Relaxed structures from a DFT study of an O vacancy near the interface of amorphous Al2O3 on amorphous In3GaZn2O8

They can include metastable forms and reference structures, such as a clean host or a free molecule. Learned potentials proposed many of the starting structures, and made any amorphous part.

A periodic cell (Al52Ga10In30O157Zn20, charge +2), relaxed in r2SCAN:
269
Lattice="11 0 0 0 11 0 0 0 26.1985" pbc="T T T"
O 0.315 10.065 0.219
O 7.527 9.47 0.27
In 8.241 3.502 0.404
In 2.556 3.753 0.648
O 5.54 7.161 0.633
Zn 6.888 0.225 0.8
Zn 3.57 0.345 0.766
O 9.233 5.163 1.022
Ga 5.735 5.274 1.044
In 3.465 7.455 1.104
In 9.384 9.1 1.097
O 5.977 3.194 1.159
O 1.312 7.728 1.169
O 3.859 5.216 1.431
In 0.091 6.026 1.421
Zn 0.052 2.44 1.621
O 9.186 2.237 1.737
O 3.271 9.678 1.742
O 3.299 2.037 1.931
Zn 1.336 9.708 1.948
O 1.046 3.989 2.29
O 9.46 7.482 2.435
O 5.844 0.115 2.456
O 0.868 0.805 2.569
O 8.87 10.506 2.614
Zn 8.47 5.717 2.714
In 5.343 2.128 2.799
O 6.535 5.625 2.764
O 3.958 7.267 3.172
Zn 4.141 5.186 3.417
Ga 10.349 0.112 3.508
Ga 2.345 1.535 3.48
Zn 8.895 2.733 3.555
O 0.257 9.445 3.643
In 4.318 9.47 3.55
O 0.59 6.521 3.666
O 7.183 1.963 3.954
O 9.466 4.512 4.041
Ga 10.217 7.749 4.142
O 4.712 3.518 4.236
O 6.187 8.929 4.188
In 7.29 10.703 4.156
O 3.517 0.346 4.309
In 0.665 4.444 4.338
Zn 2.347 7.126 4.299
In 6.444 6.904 4.545
O 10.075 1.502 4.647
O 2.675 5.292 4.847
O 1.784 2.57 4.917
O 8.568 7.144 5.05
O 3.018 8.699 5.258
Zn 1.254 9.49 5.323
In 6.355 2.866 5.633
O 8.832 10.171 5.643
O 6.874 4.979 5.659
O 10.889 8.126 5.943
O 6.324 0.463 5.99
Zn 4.306 0.482 6.061
In 3.197 3.842 6.141
In 8.974 5.023 6.064
O 5.298 7.032 6.322
O 0.129 4.783 6.378
In 9.215 1.047 6.51
Zn 1.221 1.553 6.533
O 4.562 2.356 6.635
O 8.192 2.95 6.77
O 1.315 10.628 6.827
In 8.887 8.418 6.872
Zn 0.421 6.554 7.04
In 3.933 8.272 7.156
Zn 5.911 5.498 7.272
O 10.719 1.76 7.699
O 9.401 6.454 7.665
O 4.299 10.337 7.712
O 2.184 2.797 7.774
O 1.832 7.719 7.901
O 4.211 4.748 8.027
In 6.451 10.762 7.996
O 7.238 8.786 8.132
Ga 0.977 9.424 8.14
O 8.36 0.585 8.409
In 4.067 2.605 8.697
O 10.249 9.208 8.829
O 5.94 1.694 8.936
In 7.779 2.792 8.856
O 6.888 4.842 8.878
In 0.403 3.138 9.044
Zn 8.665 5.648 9.252
O 4.37 8.008 9.307
O 9.479 3.884 9.688
O 1.867 9.789 9.745
Zn 2.389 7.386 9.798
In 4.943 5.326 9.947
In 3.959 10.114 9.917
In 9.362 0.117 10.141
In 6.672 8.281 10.079
O 6.037 10.309 10.252
Zn 1.425 0.524 10.362
O 3.199 1.241 10.419
O 1.857 3.821 10.371
Ga 10.253 8.091 10.365
O 8.61 7.224 10.451
O 10.887 1.478 10.573
O 4.787 3.377 10.634
O 0.647 6.972 10.687
Zn 6.033 1.525 10.927
O 8.002 1.681 10.859
O 3.281 6.21 11.122
O 6.113 6.527 11.155
Ga 3.184 2.909 11.405
O 9.909 9.566 11.529
In 9.246 2.999 11.817
In 1.448 5.299 11.892
O 3.727 9.518 12.001
Zn 7.961 6.374 12.15
In 4.557 7.447 12.295
O 10.859 3.996 12.459
O 7.948 4.524 12.57
O 6.273 8.64 12.611
O 5.232 1.273 12.663
Zn 5.471 10.383 12.821
O 2.786 3.787 12.918
O 9.899 1.377 13.314
Ga 9.887 9.005 13.305
O 8.684 7.6 13.498
In 2.444 9.3 13.593
Ga 0.602 1.412 13.815
O 0.574 8.379 13.773
O 0.945 5.657 14.034
O 3.428 7.434 13.973
Ga 5.817 2.09 14.186
O 5.625 3.935 14.171
Al 10.938 4.246 14.187
Al 7.484 4.232 14.251
O 1.551 0.029 14.373
Zn 3.769 4.41 14.397
O 7.627 2.435 14.461
In 7.091 8.51 14.571
O 6.316 10.467 14.661
O 0.894 2.883 14.776
O 9.414 9.966 14.833
O 9.398 4.523 14.987
Al 0.698 7.079 14.981
In 8.988 1.086 15.273
O 7.234 5.713 15.32
O 3.05 9.347 15.637
O 5.176 1.583 15.899
O 4.007 5.747 15.898
Al 8.916 5.969 15.95
O 10.161 7.247 15.87
Al 3.625 7.607 15.851
O 5.583 7.677 15.913
O 1.896 6.902 16.218
Al 1.873 10.508 16.237
Al 6.062 0.068 16.285
O 2.961 3.529 16.288
Al 9.739 8.965 16.314
Al 5.731 5.844 16.378
Al 1.198 2.656 16.584
O 8.039 8.481 16.593
O 10.331 2.064 16.675
Al 2.325 5.203 16.696
O 7.736 0.392 16.816
O 2.023 1.129 16.823
O 0.301 9.73 16.859
Al 4.492 2.869 16.965
O 0.584 4.35 16.989
O 5.704 4.17 17.199
Al 9.729 3.583 17.404
O 5.441 9.837 17.371
O 8.832 5.153 17.512
Al 6.5 8.278 17.477
O 7.997 2.877 17.837
O 6.577 6.415 17.944
O 3.824 7.745 17.851
Al 7.218 4.452 18.117
O 2.58 10.249 18.149
Al 7.852 1.228 18.374
O 4.156 2.023 18.448
O 2.497 5.308 18.445
Al 4.065 9.39 18.366
Al 0.807 9.632 18.624
Al 2.496 1.115 18.7
O 1.379 2.59 18.703
Al 2.67 6.969 18.947
Al 1.061 4.392 19.105
O 1.29 8.019 19.134
O 6.406 0.608 19.174
O 10.17 3.508 19.182
O 6.773 8.566 19.23
O 10.113 9.119 19.21
O 9.293 0.883 19.35
O 10.99 5.774 19.438
O 0.786 0.229 19.5
Al 10.844 1.855 19.513
Al 7.161 6.833 19.685
O 7.457 4.768 19.863
Al 10.622 7.464 19.893
Al 5.018 1.564 19.978
Al 9.383 5.068 19.964
O 8.876 6.843 20.018
O 4.481 9.377 20.144
Al 9.427 10.349 20.248
Al 6.327 10.008 20.304
O 3.292 0.893 20.395
O 3.377 6.8 20.548
O 1.797 4.31 20.883
O 5.879 6.416 20.862
O 5.865 2.859 20.96
O 7.926 10.229 21.068
O 0.422 1.914 21.233
Al 6.081 4.663 21.325
Al 4.774 7.783 21.307
Al 0.927 0.2 21.44
O 5.51 0.391 21.395
O 2.038 9.828 21.53
Al 3.748 10.5 21.492
O 9.786 4.658 21.634
Al 2.891 5.508 21.639
O 0.104 7.455 21.608
O 10.384 10.408 21.704
O 6.119 8.812 21.961
Al 1.327 3.102 22.089
O 4.312 4.594 22.207
Al 6.457 1.703 22.302
Al 1.653 8.166 22.387
Al 0.055 5.777 22.527
O 3.575 8.279 22.592
O 8.123 2.294 22.686
Al 7.51 9.586 22.662
O 7.134 4.865 22.826
O 1.83 6.311 22.796
O 2.72 2.425 23.005
Al 8.766 4.089 22.974
O 0.588 4.052 23.327
O 3.928 10.918 23.303
O 0.969 0.428 23.411
Al 10.412 10.012 23.413
Al 4.096 3.417 23.52
O 8.937 8.911 23.469
O 6.983 0.092 23.572
O 5.542 2.4 23.69
O 9.78 5.901 23.782
Al 2.597 0.869 23.879
O 0.697 8.813 23.861
O 4.952 6.432 24.095
Al 6.505 5.764 24.24
Al 4.089 7.903 24.22
Al 8.488 1.49 24.257
Al 9.199 7.392 24.427
Al 5.361 10.8 24.352
O 9.79 0.32 24.562
O 9.293 3.361 24.601
O 7.503 7.12 24.847
O 5.334 9.096 24.825
Al 0.025 3.854 24.964
O 3.971 3.392 25.306
Al 0.476 0.606 25.369
O 2.764 8.041 25.356
O 2.295 0.621 25.557
Al 5.651 2.591 25.594
O 6.559 4.601 25.579
Al 0.97 8.406 25.626
O 7.421 1.778 25.662
O 5.146 0.763 25.838
O 10.217 7.766 25.817
Al 6.501 8.213 25.834
O 0.404 2.331 25.863
O 0.989 4.946 25.973

A periodic cell (Al52Ga10In30O157Zn20, charge +2), relaxed in r2SCAN:
269
Lattice="11 0 0 0 11 0 0 0 26.1985" pbc="T T T"
O 0.319 10.038 0.242
O 7.521 9.441 0.312
In 8.267 3.442 0.44
In 2.58 3.723 0.683
O 5.561 7.145 0.69
Zn 6.844 0.187 0.823
Zn 3.568 0.337 0.784
O 9.262 5.095 1.091
Ga 5.756 5.249 1.068
In 3.479 7.437 1.118
In 9.384 9.071 1.131
O 5.987 3.167 1.192
O 1.319 7.688 1.185
O 3.875 5.199 1.458
In 0.114 5.979 1.457
Zn 0.077 2.406 1.644
O 9.214 2.213 1.821
O 3.286 9.658 1.764
O 3.326 2.01 1.975
Zn 1.349 9.676 1.958
O 1.094 3.933 2.345
O 5.854 0.104 2.51
O 9.457 7.436 2.463
O 0.895 0.784 2.623
O 8.909 10.47 2.681
O 6.566 5.586 2.8
Zn 8.504 5.644 2.774
In 5.374 2.13 2.861
O 3.964 7.248 3.206
Zn 4.136 5.173 3.439
Ga 2.368 1.525 3.528
Ga 10.399 0.069 3.563
O 0.275 9.387 3.641
In 4.345 9.474 3.567
Zn 8.971 2.665 3.658
O 0.597 6.455 3.701
O 7.223 1.942 3.979
O 9.556 4.455 4.136
Ga 10.208 7.691 4.158
O 6.203 8.919 4.229
In 7.351 10.675 4.21
O 4.711 3.524 4.283
Zn 2.352 7.112 4.322
O 3.539 0.336 4.365
In 0.726 4.388 4.405
In 6.451 6.879 4.537
O 10.132 1.416 4.772
O 2.661 5.287 4.931
O 1.829 2.535 5.007
O 8.55 7.059 5.083
O 3.009 8.707 5.289
Zn 1.234 9.412 5.348
O 6.908 4.834 5.721
O 8.844 10.098 5.74
In 6.529 2.721 5.759
O 10.875 8.039 5.923
O 6.396 0.434 6.016
Zn 4.402 0.449 6.078
In 3.373 3.82 6.125
In 8.974 4.987 6.113
O 5.314 6.978 6.301
O 0.169 4.665 6.576
In 9.596 0.837 6.713
Zn 1.474 1.465 6.696
O 4.669 2.314 6.684
O 0.802 10.688 6.718
O 8.482 2.832 6.805
In 8.899 8.364 6.95
Zn 0.431 6.552 7.099
In 3.96 8.226 7.178
Zn 5.97 5.492 7.295
O 9.437 6.406 7.683
O 4.375 10.292 7.674
O 2.295 2.794 7.788
O 1.799 7.778 7.839
In 6.57 10.711 8.01
O 4.301 4.73 8.068
Ga 0.97 9.451 8.146
O 7.277 8.727 8.276
O 8.546 0.469 8.468
O 10.998 1.607 8.507
In 0.407 3.729 8.562
In 4.255 2.649 8.757
O 6.13 1.675 8.865
In 7.915 2.786 8.855
O 6.977 4.852 8.865
O 10.294 9.146 8.859
Zn 8.692 5.692 9.326
O 4.154 7.959 9.299
O 1.85 10.272 9.488
O 1.506 5.044 9.641
Zn 2.362 6.934 9.621
O 9.526 3.918 9.662
Zn 1.527 1.162 9.838
In 3.866 10.05 9.868
In 5.107 5.356 10
In 9.78 0.304 10.184
O 5.971 10.354 10.232
O 3.388 1.405 10.342
In 6.981 8.474 10.353
O 8.798 7.211 10.546
Ga 10.412 8.158 10.469
O 5.092 3.396 10.64
Zn 6.293 1.258 10.836
O 8.191 1.668 10.8
O 0.937 7.365 10.991
O 6.225 6.664 11.145
O 3.468 6.086 11.202
O 0.342 1.288 11.355
O 9.805 9.614 11.545
Ga 3.899 2.59 11.764
In 9.229 3.1 11.838
In 1.533 5.29 11.765
O 3.676 9.6 11.984
Zn 8.016 6.346 12.189
In 4.56 7.53 12.225
O 10.83 4.217 12.331
O 7.812 4.498 12.496
O 5.173 1.397 12.613
O 6.277 8.802 12.551
O 2.812 3.67 12.691
Zn 5.261 10.432 12.893
Ga 0.469 1.34 13.25
O 9.647 1.522 13.326
Ga 9.827 9.013 13.303
O 8.598 7.622 13.512
In 2.284 9.27 13.491
O 0.468 8.3 13.776
O 3.429 7.509 13.916
O 5.484 3.946 14.062
Al 10.963 4.23 14.09
O 1.111 5.559 14.099
O 1.306 0 14.212
Al 7.371 4.251 14.191
Ga 5.75 2.125 14.263
Zn 3.609 4.462 14.293
O 0.818 2.733 14.473
O 7.505 2.51 14.579
In 7.045 8.609 14.56
O 6.174 10.553 14.636
O 9.381 4.593 14.787
O 9.306 9.968 14.806
Al 0.648 7.011 14.969
In 8.956 1.133 15.244
O 7.163 5.695 15.273
O 2.917 9.392 15.565
O 3.938 5.773 15.839
Al 8.874 5.935 15.845
O 10.099 7.231 15.845
Al 3.552 7.652 15.802
O 5.063 1.591 15.91
O 5.535 7.707 15.87
Al 1.693 10.567 16.04
O 2.896 3.524 16.143
O 1.839 6.933 16.224
Al 5.987 0.101 16.302
Al 1.114 2.614 16.259
Al 5.662 5.863 16.331
Al 9.679 8.957 16.281
O 10.296 2.079 16.592
Al 2.229 5.19 16.616
O 7.971 8.528 16.572
O 7.672 0.418 16.779
O 1.926 1.138 16.761
O 0.536 4.288 16.788
O 0.223 9.753 16.822
Al 4.401 2.914 16.937
O 5.651 4.183 17.151
Al 9.739 3.573 17.388
O 8.804 5.12 17.405
O 5.383 9.845 17.361
Al 6.442 8.283 17.456
O 7.976 2.873 17.833
O 3.785 7.761 17.818
O 6.542 6.418 17.898
Al 7.193 4.451 18.056
O 2.537 10.293 18.174
Al 7.821 1.226 18.353
O 4.103 2.061 18.426
O 2.438 5.274 18.377
Al 3.999 9.407 18.355
Al 0.789 9.64 18.577
Al 2.451 1.133 18.66
O 1.359 2.58 18.795
Al 2.634 6.944 18.892
O 1.268 8.014 19.092
O 6.365 0.612 19.152
O 10.147 3.504 19.165
Al 1.087 4.349 19.174
O 6.738 8.555 19.212
O 10.095 9.106 19.191
O 9.261 0.884 19.337
O 10.995 5.742 19.435
O 0.723 0.206 19.527
Al 10.824 1.852 19.535
Al 7.146 6.817 19.645
O 7.437 4.778 19.816
Al 10.619 7.453 19.863
Al 4.985 1.581 19.953
Al 9.371 5.052 19.959
O 8.87 6.826 19.976
O 4.456 9.379 20.137
Al 9.428 10.344 20.23
Al 6.308 10.008 20.282
O 3.277 0.905 20.38
O 3.352 6.774 20.502
O 5.867 6.416 20.847
O 1.803 4.298 20.917
O 5.844 2.871 20.951
O 7.914 10.214 21.044
O 0.39 1.898 21.272
Al 6.071 4.671 21.319
Al 4.75 7.786 21.266
Al 0.904 0.178 21.435
O 5.5 0.403 21.387
Al 3.74 10.526 21.473
O 9.767 4.643 21.635
O 0.101 7.439 21.586
O 2.041 9.826 21.557
Al 2.889 5.517 21.65
O 10.362 10.385 21.713
O 6.091 8.815 21.953
Al 1.322 3.079 22.113
O 4.305 4.601 22.232
Al 6.436 1.718 22.287
Al 1.641 8.149 22.387
Al 0.04 5.765 22.523
O 3.565 8.204 22.59
Al 7.501 9.569 22.638
O 8.107 2.279 22.701
O 7.124 4.855 22.831
O 1.808 6.295 22.804
O 2.717 2.406 23.032
Al 8.76 4.073 22.991
O 0.572 4.032 23.344
O 3.927 10.893 23.304
O 0.956 0.4 23.442
Al 10.396 9.984 23.418
Al 4.091 3.41 23.54
O 8.916 8.887 23.467
O 6.988 0.069 23.582
O 5.539 2.392 23.701
O 9.77 5.896 23.779
Al 2.592 0.838 23.89
O 0.679 8.781 23.87
O 4.944 6.392 24.183
Al 4.084 7.869 24.225
Al 8.445 1.424 24.254
Al 6.505 5.732 24.266
Al 9.191 7.38 24.437
Al 5.359 10.771 24.353
O 9.771 0.283 24.575
O 9.282 3.356 24.624
O 5.332 9.067 24.836
O 7.501 7.092 24.874
Al 0.021 3.814 24.982
O 3.98 3.373 25.332
Al 0.466 0.574 25.371
O 2.763 8.029 25.371
O 2.294 0.607 25.574
Al 5.661 2.575 25.613
O 6.578 4.566 25.608
Al 0.963 8.377 25.637
O 7.422 1.744 25.689
O 5.146 0.736 25.846
O 10.205 7.748 25.836
O 0.375 2.289 25.886
Al 6.498 8.187 25.853
O 0.993 4.891 26.011

A periodic cell (Al52Ga10In30O157Zn20, charge +2), relaxed in r2SCAN:
269
Lattice="11 0 0 0 11 0 0 0 26.1985" pbc="T T T"
O 0.382 10.11 0.198
In 8.324 3.446 0.327
O 7.529 9.423 0.292
In 2.554 3.708 0.616
O 5.577 7.092 0.629
Zn 6.848 0.172 0.804
Zn 3.558 0.35 0.763
O 9.314 5.111 1.001
Ga 5.755 5.199 1.039
In 3.501 7.425 1.097
In 9.403 9.122 1.139
O 5.972 3.143 1.157
O 1.352 7.737 1.184
O 3.874 5.167 1.428
In 0.155 6.011 1.424
Zn 0.058 2.416 1.581
O 3.301 9.673 1.738
O 9.189 2.239 1.767
Zn 1.356 9.733 1.938
O 3.322 2.013 1.953
O 1.077 3.942 2.283
O 9.473 7.445 2.43
O 5.861 0.099 2.48
O 0.865 0.79 2.604
O 8.917 10.516 2.65
O 6.601 5.557 2.737
Zn 8.53 5.646 2.676
In 5.367 2.113 2.825
O 4.016 7.229 3.163
Zn 4.114 5.128 3.396
Ga 2.357 1.509 3.492
In 4.358 9.474 3.541
Ga 10.384 0.082 3.604
Zn 8.951 2.697 3.594
O 0.278 9.405 3.627
O 0.624 6.46 3.667
O 7.223 1.944 3.959
O 9.554 4.479 4.09
Ga 10.243 7.694 4.112
O 6.231 8.917 4.166
In 7.337 10.689 4.162
O 3.556 0.344 4.338
O 4.734 3.495 4.275
In 0.719 4.369 4.341
Zn 2.4 7.083 4.286
In 6.444 6.872 4.444
O 10.131 1.491 4.752
O 2.66 5.242 4.85
O 1.801 2.521 4.943
O 8.563 7.097 5.03
O 3.06 8.68 5.228
Zn 1.283 9.387 5.301
O 6.909 4.875 5.625
O 8.929 10.173 5.612
In 6.474 2.769 5.697
O 10.902 8.049 5.893
O 6.373 0.422 5.982
Zn 4.359 0.456 6.088
In 3.35 3.768 6.068
In 8.953 5.062 6.05
O 5.271 6.941 6.173
O 0.135 4.697 6.533
In 9.399 0.967 6.652
Zn 1.425 1.41 6.666
O 4.693 2.301 6.724
O 8.37 2.915 6.827
In 8.909 8.421 6.814
O 1.18 10.568 6.771
Zn 0.452 6.577 7.08
In 3.998 8.208 7.126
Zn 5.934 5.485 7.197
O 2.255 2.798 7.638
O 9.453 6.475 7.642
O 4.324 10.274 7.718
O 1.894 7.697 7.827
O 4.228 4.732 7.932
O 7.224 8.744 8.009
In 6.506 10.749 7.983
O 10.834 1.527 8.204
Ga 1.075 9.412 8.173
O 8.432 0.471 8.436
In 0.312 3.582 8.358
In 4.163 2.7 8.784
O 6.919 4.941 8.807
O 10.325 9.291 8.826
In 7.796 2.864 8.884
O 6.065 1.687 9.01
Zn 8.664 5.73 9.242
O 4.572 7.707 9.158
O 9.511 3.962 9.626
In 4.857 5.593 9.796
Zn 2.349 7.59 9.846
O 1.974 9.569 9.757
O 1.536 3.972 9.921
In 6.626 8.227 9.94
In 3.838 10.377 9.942
In 9.929 0.323 9.972
O 5.965 10.223 10.199
O 3.432 1.387 10.29
O 8.567 7.288 10.436
Ga 10.215 8.172 10.357
O 0.556 6.962 10.525
O 4.941 3.686 10.554
Zn 6.53 1.03 10.84
O 8.355 1.672 10.771
Zn 1.794 2.25 10.789
O 3.209 6.329 11.127
O 6.079 6.588 11.226
O 0.235 1.389 11.462
In 1.44 5.25 11.508
O 9.972 9.605 11.547
In 9.396 3.169 11.742
Ga 4.337 2.918 12.044
O 3.696 9.598 12.018
Zn 7.874 6.411 12.143
O 2.548 3.329 12.375
In 4.547 7.464 12.391
O 5.446 1.343 12.489
O 10.857 4.416 12.536
O 7.93 4.511 12.552
O 6.198 8.725 12.738
Zn 5.308 10.41 12.88
Ga 9.881 8.925 13.271
Ga 0.427 1.344 13.377
O 9.678 1.848 13.536
O 8.618 7.581 13.514
In 2.305 9.3 13.526
O 0.53 8.155 13.713
O 4.787 3.494 13.795
O 3.327 7.497 13.987
Ga 5.777 2 14.293
Zn 2.873 3.651 14.305
Al 0.018 4.207 14.268
Al 7.824 4.277 14.274
O 1.23 10.96 14.261
O 0.958 2.734 14.63
In 7.11 8.678 14.585
O 6.275 10.734 14.646
O 7.423 2.636 14.715
O 1.276 5.368 14.673
O 9.328 9.943 14.78
O 9.46 4.646 14.959
Al 0.738 7.024 15.068
In 8.899 1.144 15.311
O 7.172 5.624 15.281
O 3.005 9.469 15.564
O 3.947 5.84 15.94
O 10.157 7.253 15.881
Al 3.602 7.687 15.854
O 5.588 7.728 15.858
O 5.065 1.604 15.99
Al 8.846 6.054 15.98
Al 1.725 10.552 16.089
O 2.84 3.525 16.288
Al 5.649 5.859 16.334
Al 9.715 8.97 16.288
Al 5.996 0.131 16.357
O 1.878 7.121 16.358
Al 2.283 5.3 16.516
Al 1.084 2.607 16.567
O 8.02 8.439 16.582
O 10.255 2.084 16.654
O 7.697 0.388 16.844
O 1.955 1.109 16.794
O 0.24 9.759 16.844
Al 4.39 2.93 16.997
O 0.45 4.275 17.049
O 5.644 4.18 17.164
O 5.41 9.848 17.364
Al 9.694 3.585 17.474
O 8.771 5.141 17.479
Al 6.439 8.267 17.462
O 7.944 2.871 17.869
O 6.542 6.414 17.907
O 3.868 7.798 17.852
Al 7.162 4.457 18.089
O 2.548 10.264 18.197
O 2.432 5.316 18.317
Al 7.817 1.228 18.412
Al 4.038 9.43 18.387
O 4.076 2.057 18.471
Al 0.797 9.625 18.608
Al 2.439 1.091 18.698
O 1.31 2.549 18.704
Al 2.652 6.966 18.844
Al 1.043 4.388 19.02
O 1.271 8.006 19.122
O 6.352 0.597 19.175
O 6.752 8.562 19.211
O 10.099 9.101 19.207
O 10.089 3.484 19.253
O 9.257 0.872 19.377
O 0.735 0.207 19.531
O 10.959 5.742 19.46
Al 10.808 1.849 19.561
Al 7.148 6.828 19.659
O 7.422 4.773 19.844
Al 10.62 7.448 19.891
Al 4.962 1.556 19.969
Al 9.357 5.06 20.021
O 8.857 6.836 20.022
O 4.476 9.387 20.156
Al 6.317 9.988 20.316
Al 9.433 10.328 20.257
O 3.267 0.874 20.41
O 3.381 6.784 20.456
O 1.822 4.275 20.808
O 5.873 6.416 20.847
O 5.843 2.856 20.921
O 7.924 10.195 21.073
O 0.409 1.899 21.267
Al 6.055 4.669 21.295
Al 4.753 7.771 21.258
O 5.497 0.384 21.415
Al 0.917 0.182 21.461
Al 2.898 5.491 21.547
O 2.031 9.808 21.547
Al 3.731 10.482 21.509
O 0.098 7.437 21.61
O 9.71 4.689 21.723
O 10.375 10.388 21.729
O 6.111 8.784 21.942
Al 1.372 3.094 22.053
Al 6.391 1.725 22.25
O 4.312 4.586 22.164
Al 1.661 8.138 22.378
Al 0.099 5.765 22.546
O 3.592 8.238 22.576
Al 7.529 9.488 22.647
O 8.091 2.144 22.679
O 1.879 6.297 22.729
O 7.117 4.781 22.802
Al 8.681 3.878 22.911
O 2.762 2.408 22.967
O 0.654 4.055 23.282
O 3.918 10.879 23.329
O 0.984 0.415 23.437
Al 10.431 9.953 23.427
Al 4.106 3.43 23.508
O 8.961 8.838 23.462
O 7.003 10.959 23.632
O 5.547 2.386 23.674
Al 2.613 0.888 23.888
O 0.726 8.779 23.867
O 10.11 5.956 23.989
O 4.987 6.362 24.101
Al 8.329 1.195 24.215
Al 6.543 5.695 24.238
Al 4.104 7.825 24.201
Al 5.349 10.712 24.367
Al 9.276 7.368 24.485
O 9.776 0.252 24.554
O 9.264 3.491 24.551
O 7.562 7.044 24.843
O 5.356 9.011 24.82
Al 10.971 4.051 24.897
Al 0.461 0.675 25.338
O 3.993 3.381 25.291
O 2.794 8.012 25.352
O 2.294 0.77 25.577
Al 5.665 2.568 25.59
O 6.584 4.527 25.572
Al 1.002 8.422 25.641
O 7.429 1.72 25.651
O 5.15 0.717 25.825
O 0.309 2.412 25.81
Al 6.54 8.142 25.83
O 10.23 7.841 25.882
O 1.062 4.978 25.971
